Relaxed crystal structures

EuBi3O4Cl3 (I4mm), relaxed in r2SCAN+rVV10:
{"group": "I4mm", "cell": {"a": 3.951, "c": 26.184}, "sites": [["Eu", "2a", 0, 0, 0], ["Bi", "2a", 0, 0, 0.265], ["Bi", "2a", 0, 0, 0.4079], ["Bi", "2a", 0, 0, 0.6726], ["O", "4b", 0, 0.5, 0.2205], ["O", "4b", 0, 0.5, 0.4462], ["Cl", "2a", 0, 0, 0.1237], ["Cl", "2a", 0, 0, 0.5456], ["Cl", "2a", 0, 0, 0.8241]]}

Eu4BiSbO (I4mm), relaxed in r2SCAN+rVV10:
{"group": "I4mm", "cell": {"a": 4.852, "c": 16.966}, "sites": [["O", "2a", 0, 0, 0], ["Eu", "4b", 0, 0.5, -0.0086], ["Eu", "2a", 0, 0, 0.1527], ["Eu", "2a", 0, 0, 0.8194], ["Bi", "2a", 0, 0, 0.3504], ["Sb", "2a", 0, 0, 0.6276]]}

Li7YbBi3 (I4mm), relaxed in r2SCAN+rVV10:
{"group": "I4mm", "cell": {"a": 4.749, "c": 20.735}, "sites": [["Bi", "2a", 0, 0, 0], ["Bi", "2a", 0, 0, 0.3301], ["Bi", "2a", 0, 0, 0.6662], ["Yb", "2a", 0, 0, 0.495], ["Li", "2a", 0, 0, 0.1774], ["Li", "4b", 0, 0.5, 0.0936], ["Li", "4b", 0, 0.5, 0.2564], ["Li", "4b", 0, 0.5, 0.3951]]}

Li5CaYbBi3 (I4mm), relaxed in r2SCAN+rVV10:
{"group": "I4mm", "cell": {"a": 4.599, "c": 21.583}, "sites": [["Bi", "2a", 0, 0, 0], ["Bi", "2a", 0, 0, 0.3391], ["Bi", "2a", 0, 0, 0.6602], ["Li", "2a", 0, 0, 0.4996], ["Yb", "2a", 0, 0, 0.1908], ["Ca", "2a", 0, 0, 0.8087], ["Li", "4b", 0, 0.5, 0.079], ["Li", "4b", 0, 0.5, 0.4204]]}

Li5Yb2BiSb2 (I4mm), relaxed in r2SCAN+rVV10:
{"group": "I4mm", "cell": {"a": 4.516, "c": 21.23}, "sites": [["Sb", "2a", 0, 0, 0], ["Sb", "2a", 0, 0, 0.342], ["Bi", "2a", 0, 0, 0.6626], ["Li", "2a", 0, 0, 0.4985], ["Yb", "2a", 0, 0, 0.195], ["Yb", "2a", 0, 0, 0.8123], ["Li", "4b", 0, 0.5, 0.0787], ["Li", "4b", 0, 0.5, 0.4221]]}

Li4Yb3SnBi2 (I4mm), relaxed in r2SCAN+rVV10:
{"group": "I4mm", "cell": {"a": 4.617, "c": 22.291}, "sites": [["Bi", "2a", 0, 0, 0], ["Sn", "2a", 0, 0, 0.3388], ["Bi", "2a", 0, 0, 0.6605], ["Yb", "2a", 0, 0, 0.4923], ["Yb", "2a", 0, 0, 0.2], ["Yb", "2a", 0, 0, 0.8045], ["Li", "4b", 0, 0.5, 0.0885], ["Li", "4b", 0, 0.5, 0.4042]]}

Li4Ca3SnBi2 (I4mm), relaxed in r2SCAN+rVV10:
{"group": "I4mm", "cell": {"a": 4.683, "c": 22.342}, "sites": [["Bi", "2a", 0, 0, 0], ["Sn", "2a", 0, 0, 0.3382], ["Bi", "2a", 0, 0, 0.6581], ["Ca", "2a", 0, 0, 0.4909], ["Ca", "2a", 0, 0, 0.1979], ["Ca", "2a", 0, 0, 0.8041], ["Li", "4b", 0, 0.5, 0.0868], ["Li", "4b", 0, 0.5, 0.4025]]}

Li5CaEuBi3 (I4mm), relaxed in r2SCAN+rVV10:
{"group": "I4mm", "cell": {"a": 4.673, "c": 21.546}, "sites": [["Bi", "2a", 0, 0, 0], ["Bi", "2a", 0, 0, 0.3423], ["Bi", "2a", 0, 0, 0.6584], ["Li", "2a", 0, 0, 0.4986], ["Eu", "2a", 0, 0, 0.1898], ["Ca", "2a", 0, 0, 0.8108], ["Li", "4b", 0, 0.5, 0.0775], ["Li", "4b", 0, 0.5, 0.4219]]}

Li5CaYbBi3 (I4mm), relaxed in r2SCAN:
{"group": "I4mm", "cell": {"a": 4.621, "c": 21.72}, "sites": [["Bi", "2a", 0, 0, 0], ["Bi", "2a", 0, 0, 0.3394], ["Bi", "2a", 0, 0, 0.6602], ["Li", "2a", 0, 0, 0.4995], ["Yb", "2a", 0, 0, 0.1912], ["Ca", "2a", 0, 0, 0.8087], ["Li", "4b", 0, 0.5, 0.0789], ["Li", "4b", 0, 0.5, 0.4206]]}

Li5Yb2Bi2As (I4mm), relaxed in r2SCAN+rVV10:
{"group": "I4mm", "cell": {"a": 4.431, "c": 21.249}, "sites": [["Bi", "2a", 0, 0, 0], ["As", "2a", 0, 0, 0.3461], ["Bi", "2a", 0, 0, 0.6695], ["Li", "2a", 0, 0, 0.4956], ["Yb", "2a", 0, 0, 0.2085], ["Yb", "2a", 0, 0, 0.8176], ["Li", "4b", 0, 0.5, 0.0844], ["Li", "4b", 0, 0.5, 0.4185]]}

Li5Yb2SnBi2 (I4mm), relaxed in r2SCAN+rVV10:
{"group": "I4mm", "cell": {"a": 4.522, "c": 21.669}, "sites": [["Bi", "2a", 0, 0, 0], ["Sn", "2a", 0, 0, 0.3394], ["Bi", "2a", 0, 0, 0.6624], ["Li", "2a", 0, 0, 0.4936], ["Yb", "2a", 0, 0, 0.1955], ["Yb", "2a", 0, 0, 0.8112], ["Li", "4b", 0, 0.5, 0.0795], ["Li", "4b", 0, 0.5, 0.4199]]}

Li5SrYbBi3 (I4mm), relaxed in r2SCAN+rVV10:
{"group": "I4mm", "cell": {"a": 4.696, "c": 21.518}, "sites": [["Bi", "2a", 0, 0, 0], ["Bi", "2a", 0, 0, 0.3412], ["Bi", "2a", 0, 0, 0.6555], ["Li", "2a", 0, 0, 0.5008], ["Yb", "2a", 0, 0, 0.1875], ["Sr", "2a", 0, 0, 0.8091], ["Li", "4b", 0, 0.5, 0.0767], ["Li", "4b", 0, 0.5, 0.4223]]}

Li5YbMgBi3 (I4mm), relaxed in r2SCAN:
{"group": "I4mm", "cell": {"a": 4.515, "c": 21.859}, "sites": [["Bi", "2a", 0, 0, 0], ["Bi", "2a", 0, 0, 0.3342], ["Bi", "2a", 0, 0, 0.6641], ["Li", "2a", 0, 0, 0.494], ["Yb", "2a", 0, 0, 0.1928], ["Mg", "2a", 0, 0, 0.8019], ["Li", "4b", 0, 0.5, 0.0794], ["Li", "4b", 0, 0.5, 0.4139]]}

Li7TlBi2Te (I4mm), relaxed in r2SCAN:
{"group": "I4mm", "cell": {"a": 4.871, "c": 20.328}, "sites": [["Bi", "2a", 0, 0, 0], ["Te", "2a", 0, 0, 0.3243], ["Bi", "2a", 0, 0, 0.6701], ["Tl", "2a", 0, 0, 0.5031], ["Li", "2a", 0, 0, 0.1668], ["Li", "4b", 0, 0.5, 0.0855], ["Li", "4b", 0, 0.5, 0.2534], ["Li", "4b", 0, 0.5, 0.4112]]}

Li5Yb2PbBi2 (I4mm), relaxed in r2SCAN+rVV10:
{"group": "I4mm", "cell": {"a": 4.535, "c": 21.769}, "sites": [["Bi", "2a", 0, 0, 0], ["Pb", "2a", 0, 0, 0.338], ["Bi", "2a", 0, 0, 0.6612], ["Li", "2a", 0, 0, 0.4952], ["Yb", "2a", 0, 0, 0.1935], ["Yb", "2a", 0, 0, 0.8095], ["Li", "4b", 0, 0.5, 0.0791], ["Li", "4b", 0, 0.5, 0.4203]]}
